Relaxed structures: Pm-3m YZn(100) on Pnma Sb2S3(100)

10 cells of YZn(100) on 3 of Sb2S3(100), with [03-1] along [001]; the film is strained by +2.5% and −0.1% in the plane and −1.0% along its normal. The learned potential PET-MAD placed the film on the substrate, for up to three pairs of terminations. DFT then relaxed up to 6 Å on each side of the interface, with the rest of the substrate held and the rest of the film rigid, and the same atoms of each slab alone.

The interface (72 S, 48 Sb, 40 Y and 40 Zn atoms), relaxed in r2SCAN+rVV10:
200
Lattice="0 11.2201 0 -11.5166 0 0 0 0 50.4" pbc="T T F"
S -10.566 2.081 7.22
S -6.727 2.081 7.22
S -2.888 2.081 7.22
Sb -8.645 0.428 7.909
Sb -4.806 0.428 7.909
Sb -0.967 0.428 7.909
S -8.645 4.945 7.961
S -4.807 4.945 7.961
S -0.968 4.945 7.961
S -10.561 9.772 9.036
S -6.722 9.772 9.036
S -2.883 9.772 9.036
Sb -10.565 3.829 9.148
Sb -6.726 3.829 9.148
Sb -2.887 3.829 9.148
Sb -8.642 7.598 9.897
Sb -4.803 7.598 9.897
Sb -0.964 7.598 9.897
S -8.642 1.307 10.18
S -4.803 1.307 10.18
S -0.964 1.307 10.18
S -10.562 6.249 10.931
S -6.724 6.249 10.931
S -2.885 6.249 10.931
Sb -10.568 10.801 11.272
Sb -6.729 10.801 11.272
Sb -2.89 10.801 11.272
S -8.643 9.023 11.948
S -4.805 9.023 11.948
S -0.966 9.023 11.948
S -10.557 3.47 12.95
S -6.718 3.47 12.95
S -2.879 3.47 12.95
Sb -8.637 5.224 13.603
Sb -4.799 5.224 13.603
Sb -0.96 5.224 13.603
S -8.637 0.681 13.874
S -4.799 0.681 13.874
S -0.96 0.681 13.874
S -10.557 6.979 14.723
S -6.718 6.979 14.723
S -2.879 6.979 14.723
Sb -10.557 1.948 14.968
Sb -6.718 1.948 14.968
Sb -2.879 1.948 14.968
Sb -8.637 9.272 15.623
Sb -4.799 9.272 15.623
Sb -0.96 9.272 15.623
S -8.637 4.241 15.868
S -4.799 4.241 15.868
S -0.96 4.241 15.868
S -10.557 10.539 16.717
S -6.718 10.539 16.717
S -2.879 10.539 16.717
Sb -10.557 5.997 16.989
Sb -6.718 5.997 16.989
Sb -2.879 5.997 16.989
S -8.637 7.751 17.641
S -4.799 7.751 17.641
S -0.96 7.751 17.641
S -10.557 2.14 18.672
S -6.718 2.14 18.672
S -2.879 2.14 18.672
Sb -8.637 0.387 19.324
Sb -4.799 0.387 19.324
Sb -0.96 0.387 19.324
S -8.637 4.929 19.596
S -4.799 4.929 19.596
S -0.96 4.929 19.596
S -10.557 9.851 20.445
S -6.718 9.851 20.445
S -2.879 9.851 20.445
Sb -10.557 3.662 20.689
Sb -6.718 3.662 20.689
Sb -2.879 3.662 20.689
Sb -8.637 7.558 21.345
Sb -4.799 7.558 21.345
Sb -0.96 7.558 21.345
S -8.637 1.369 21.59
S -4.799 1.369 21.59
S -0.96 1.369 21.59
S -10.557 6.291 22.438
S -6.718 6.291 22.438
S -2.879 6.291 22.438
Sb -10.557 10.834 22.71
Sb -6.718 10.834 22.71
Sb -2.879 10.834 22.71
S -8.637 9.08 23.363
S -4.799 9.08 23.363
S -0.96 9.08 23.363
S -7.052 3.472 24.502
S -3.528 3.94 24.825
Sb -4.686 6.23 24.892
S -10.604 3.288 25.227
Sb -8.572 5.274 25.271
S -5.31 0.748 25.704
S -1.822 1.084 25.707
Sb -1.062 5.477 25.764
S -10.252 10.803 26.048
Sb -2.645 9.601 26.168
S -6.638 6.877 26.261
Sb -7.359 1.968 26.384
S -3.027 7.013 26.596
S -10.804 7.164 26.557
Sb -3.46 2.586 26.864
Sb -11.265 1.711 26.956
Sb -0.065 9.265 27.578
Sb -4.982 10.332 27.647
S -1.563 4.085 27.821
S -6.164 3.577 27.951
Sb -7.913 5.316 28.094
S -9.896 3.866 29.087
Sb -4.549 5.863 29.586
Sb -0.99 6.968 29.652
S -10.259 0.298 30.233
S -6.912 1.25 30.242
S -3.306 2.327 30.202
S -9.096 8.009 30.26
S -2.174 10.32 30.345
S -5.734 9.098 30.457
Y -2.113 4.568 30.649
Y -5.658 3.476 30.828
Y -4.544 0.15 30.886
Y -10.204 5.689 30.984
Y -11.356 9.234 31.016
Y -1.016 1.313 31.137
Y -9.088 2.477 31.139
Y -6.879 6.845 31.079
Y -3.359 8.082 31.119
Y -8.015 10.268 31.101
Zn -4.45 5.688 32.684
Zn -1.026 6.885 32.727
Zn -3.396 2.426 32.897
Zn -11.452 3.55 32.88
Zn -7.903 4.654 32.853
Zn -6.748 1.237 32.97
Zn -9.116 8.058 33.005
Zn -5.695 9.219 32.98
Zn -2.201 10.305 32.959
Zn -10.265 0.146 33.054
Y -2.199 4.68 34.535
Y -4.48 0.176 34.597
Y -1.048 1.317 34.648
Y -5.65 3.556 34.582
Y -10.251 5.772 34.619
Y -6.777 6.899 34.628
Y -3.349 7.996 34.613
Y -11.454 9.114 34.601
Y -7.979 10.278 34.65
Y -9.107 2.429 34.658
Zn -10.261 0.174 36.391
Zn -6.806 1.296 36.391
Zn -3.351 2.418 36.391
Zn -11.413 3.54 36.391
Zn -7.958 4.662 36.391
Zn -4.503 5.784 36.391
Zn -1.048 6.906 36.391
Zn -9.11 8.028 36.391
Zn -5.654 9.15 36.391
Zn -2.2 10.272 36.391
Y -4.503 0.174 38.149
Y -1.048 1.296 38.149
Y -9.11 2.418 38.149
Y -5.654 3.54 38.149
Y -2.2 4.662 38.149
Y -10.261 5.784 38.149
Y -6.806 6.906 38.149
Y -3.351 8.028 38.149
Y -11.413 9.15 38.149
Y -7.958 10.272 38.149
Zn -10.258 0.175 39.888
Zn -6.803 1.297 39.888
Zn -3.348 2.419 39.888
Zn -11.409 3.541 39.888
Zn -7.955 4.663 39.888
Zn -4.5 5.785 39.888
Zn -1.045 6.907 39.888
Zn -9.106 8.029 39.888
Zn -5.651 9.151 39.888
Zn -2.196 10.273 39.888
Y -4.504 0.169 41.667
Y -1.049 1.291 41.667
Y -9.111 2.413 41.667
Y -5.656 3.535 41.667
Y -2.201 4.657 41.667
Y -10.263 5.779 41.667
Y -6.808 6.901 41.667
Y -3.353 8.023 41.667
Y -11.414 9.145 41.667
Y -7.959 10.267 41.667
Zn -10.26 0.17 43.227
Zn -6.805 1.292 43.227
Zn -3.35 2.414 43.227
Zn -11.411 3.536 43.227
Zn -7.957 4.658 43.227
Zn -4.502 5.78 43.227
Zn -1.046 6.902 43.227
Zn -9.108 8.024 43.227
Zn -5.653 9.146 43.227
Zn -2.198 10.268 43.227

The strained slab of Pm-3m YZn(100) alone (40 Y and 40 Zn atoms), relaxed in r2SCAN+rVV10:
80
Lattice="0 11.2201 0 -11.5166 0 0 0 0 25.6" pbc="T T F"
Y -4.508 0.169 6.804
Y -1.052 1.291 6.806
Y -9.115 2.413 6.805
Y -5.66 3.536 6.807
Y -2.205 4.657 6.805
Y -10.266 5.779 6.806
Y -6.812 6.9 6.806
Y -3.357 8.023 6.805
Y -11.418 9.145 6.806
Y -7.964 10.267 6.805
Zn -10.264 0.169 8.404
Zn -6.812 1.29 8.402
Zn -3.357 2.412 8.402
Zn -11.417 3.535 8.404
Zn -7.964 4.657 8.406
Zn -4.507 5.779 8.405
Zn -1.054 6.9 8.404
Zn -9.114 8.023 8.405
Zn -5.66 9.145 8.402
Zn -2.207 10.267 8.402
Y -4.509 0.169 10.215
Y -1.055 1.291 10.214
Y -9.115 2.413 10.214
Y -5.659 3.534 10.214
Y -2.205 4.657 10.215
Y -10.267 5.78 10.215
Y -6.811 6.901 10.214
Y -3.357 8.024 10.215
Y -11.418 9.146 10.214
Y -7.962 10.266 10.215
Zn -10.267 0.169 11.972
Zn -6.812 1.291 11.972
Zn -3.357 2.413 11.972
Zn -11.419 3.535 11.972
Zn -7.964 4.657 11.972
Zn -4.509 5.779 11.972
Zn -1.054 6.902 11.972
Zn -9.115 8.024 11.972
Zn -5.66 9.146 11.972
Zn -2.205 10.268 11.972
Y -4.509 0.169 13.73
Y -1.054 1.291 13.73
Y -9.115 2.413 13.73
Y -5.66 3.535 13.73
Y -2.205 4.657 13.73
Y -10.267 5.779 13.73
Y -6.812 6.902 13.73
Y -3.357 8.024 13.73
Y -11.419 9.146 13.73
Y -7.964 10.268 13.73
Zn -10.264 0.17 15.469
Zn -6.809 1.292 15.469
Zn -3.354 2.414 15.469
Zn -11.415 3.536 15.469
Zn -7.96 4.658 15.469
Zn -4.505 5.78 15.469
Zn -1.05 6.902 15.469
Zn -9.112 8.024 15.469
Zn -5.657 9.146 15.469
Zn -2.202 10.268 15.469
Y -4.51 0.164 17.249
Y -1.055 1.286 17.249
Y -9.117 2.408 17.249
Y -5.662 3.53 17.249
Y -2.207 4.652 17.249
Y -10.268 5.774 17.249
Y -6.813 6.896 17.249
Y -3.358 8.018 17.249
Y -11.42 9.14 17.249
Y -7.965 10.262 17.249
Zn -10.266 0.165 18.808
Zn -6.811 1.287 18.808
Zn -3.356 2.409 18.808
Zn -11.417 3.531 18.808
Zn -7.962 4.653 18.808
Zn -4.507 5.775 18.808
Zn -1.052 6.897 18.808
Zn -9.114 8.019 18.808
Zn -5.659 9.141 18.808
Zn -2.204 10.263 18.808
